Relaxed structures: Ia-3 Sc2O3(100) on R-3c Al2O3(01-12)

1 cell of Sc2O3(100) on 4 of Al2O3(01-12), with [010] along [2-1-10]; the film is strained by +3.9% and −3.5% in the plane and +0.1% along its normal. The learned potential PET-MAD placed the film on the substrate, for up to three pairs of terminations. DFT then relaxed up to 6 Å on each side of the interface, with the rest of the substrate held and the rest of the film rigid, and the same atoms of each slab alone.

The strained slab of Ia-3 Sc2O3(100) alone (96 O and 64 Sc atoms), relaxed in r2SCAN+rVV10:
160
Lattice="9.4981 0 0 0 10.229 0 0 0 35.84" pbc="T T F"
O 5.914 2.486 7.112
O 3.58 4.78 7.113
Sc 4.747 3.632 8.209
Sc 7.08 1.583 8.263
Sc 2.415 5.683 8.264
Sc 9.497 8.748 8.632
O 1.672 7.531 8.953
O 7.825 9.965 8.955
O 3.321 2.314 9.243
O 6.172 4.95 9.244
O 8.499 2.541 9.266
O 0.995 4.725 9.265
O 8.521 7.511 9.748
O 0.974 9.983 9.75
O 5.94 2.206 9.793
O 3.554 5.057 9.794
Sc 2.301 3.583 10.431
Sc 7.191 3.68 10.431
Sc 9.2 1.176 10.536
Sc 0.292 6.087 10.537
Sc 4.371 1.323 10.592
Sc 5.122 5.94 10.594
Sc 2.222 8.651 10.644
Sc 7.272 8.841 10.643
O 3.621 7.342 11.443
O 5.872 10.15 11.442
O 1.142 2.187 11.498
O 8.351 5.076 11.498
O 6.251 7.405 11.754
O 3.243 10.087 11.754
O 3.721 2.647 11.915
O 5.772 4.616 11.916
O 0.977 7.692 11.862
O 8.516 9.8 11.863
O 8.033 2.303 11.959
O 1.459 4.959 11.959
Sc 4.747 8.746 12.574
Sc 9.496 3.631 12.658
Sc 7.112 0.757 12.987
Sc 2.359 1.431 12.999
Sc 7.135 5.832 13.001
Sc 2.381 6.505 12.987
Sc 4.747 3.631 13.387
Sc 9.495 8.745 13.384
O 6.243 2.299 14.072
O 3.252 4.963 14.071
O 8.001 7.405 14.074
O 5.742 9.769 14.149
O 1.491 10.086 14.074
O 0.982 2.601 14.151
O 8.511 4.661 14.151
O 3.752 7.722 14.15
O 3.61 2.209 14.531
O 5.884 5.053 14.533
O 1.137 7.326 14.532
O 8.357 10.166 14.532
Sc 0.34 1.072 15.458
Sc 5.09 1.073 15.457
Sc 2.373 3.628 15.457
Sc 7.124 3.631 15.456
Sc 4.405 6.19 15.455
Sc 9.155 6.192 15.458
Sc 2.373 8.747 15.455
Sc 7.122 8.747 15.459
O 8.359 2.209 16.382
O 1.134 5.053 16.381
O 5.885 7.324 16.383
O 3.61 10.165 16.381
O 1.493 2.297 16.842
O 5.732 2.602 16.762
O 3.761 4.661 16.762
O 8.001 4.965 16.843
O 3.25 7.406 16.84
O 8.501 7.724 16.763
O 0.994 9.769 16.765
O 6.242 10.086 16.84
Sc 9.497 3.63 17.564
Sc 4.747 8.746 17.565
Sc 2.373 0.719 17.92
Sc 7.12 1.427 17.919
Sc 2.371 5.833 17.919
Sc 7.122 6.542 17.919
Sc 4.747 3.632 18.275
Sc 9.497 8.745 18.274
O 3.252 2.291 18.999
O 6.24 4.972 18.999
O 1.494 7.413 18.998
O 8.001 10.077 18.996
O 8.501 2.607 19.076
O 0.993 4.654 19.075
O 5.731 7.715 19.077
O 3.762 9.776 19.077
O 5.886 2.211 19.458
O 3.608 5.051 19.458
O 8.359 7.323 19.457
O 1.135 10.168 19.458
Sc 4.406 1.077 20.384
Sc 9.154 1.075 20.381
Sc 2.373 3.632 20.384
Sc 7.122 3.632 20.381
Sc 0.341 6.187 20.383
Sc 5.089 6.186 20.383
Sc 2.375 8.745 20.382
Sc 7.122 8.743 20.383
O 1.136 2.21 21.309
O 8.359 5.051 21.307
O 3.61 7.323 21.308
O 5.883 10.167 21.306
O 3.752 2.61 21.689
O 5.744 4.654 21.69
O 0.983 7.716 21.688
O 8.51 9.776 21.688
O 7.999 2.291 21.766
O 1.493 4.971 21.765
O 6.243 7.412 21.768
O 3.252 10.08 21.768
Sc 4.746 8.745 22.449
Sc 9.495 3.631 22.455
Sc 7.132 0.717 22.832
Sc 2.379 1.387 22.846
Sc 7.114 5.874 22.846
Sc 2.36 6.545 22.832
Sc 9.496 8.746 23.174
Sc 4.748 3.63 23.258
O 8.039 7.424 23.882
O 3.719 7.757 23.919
O 5.773 9.736 23.918
O 1.454 10.07 23.882
O 0.975 2.572 23.981
O 8.519 4.692 23.981
O 6.252 2.293 24.085
O 3.244 4.971 24.087
O 1.146 7.296 24.338
O 8.348 10.197 24.338
O 3.623 2.229 24.395
O 5.873 5.036 24.394
Sc 5.123 0.826 25.243
Sc 2.228 3.539 25.183
Sc 7.266 3.725 25.184
Sc 4.372 6.439 25.244
Sc 0.287 0.969 25.301
Sc 9.205 6.295 25.299
Sc 2.296 8.693 25.405
Sc 7.196 8.8 25.402
O 5.938 7.329 26.045
O 3.557 10.162 26.041
O 8.509 2.388 26.092
O 0.984 4.877 26.087
O 3.32 7.431 26.594
O 8.505 7.654 26.574
O 0.99 9.845 26.579
O 6.174 10.063 26.591
O 1.672 2.424 26.897
O 7.823 4.843 26.899
Sc 9.496 3.634 27.185
Sc 2.425 0.574 27.559
Sc 7.075 6.697 27.563
Sc 4.748 8.748 27.62
O 5.906 7.589 28.719
O 3.584 9.906 28.72
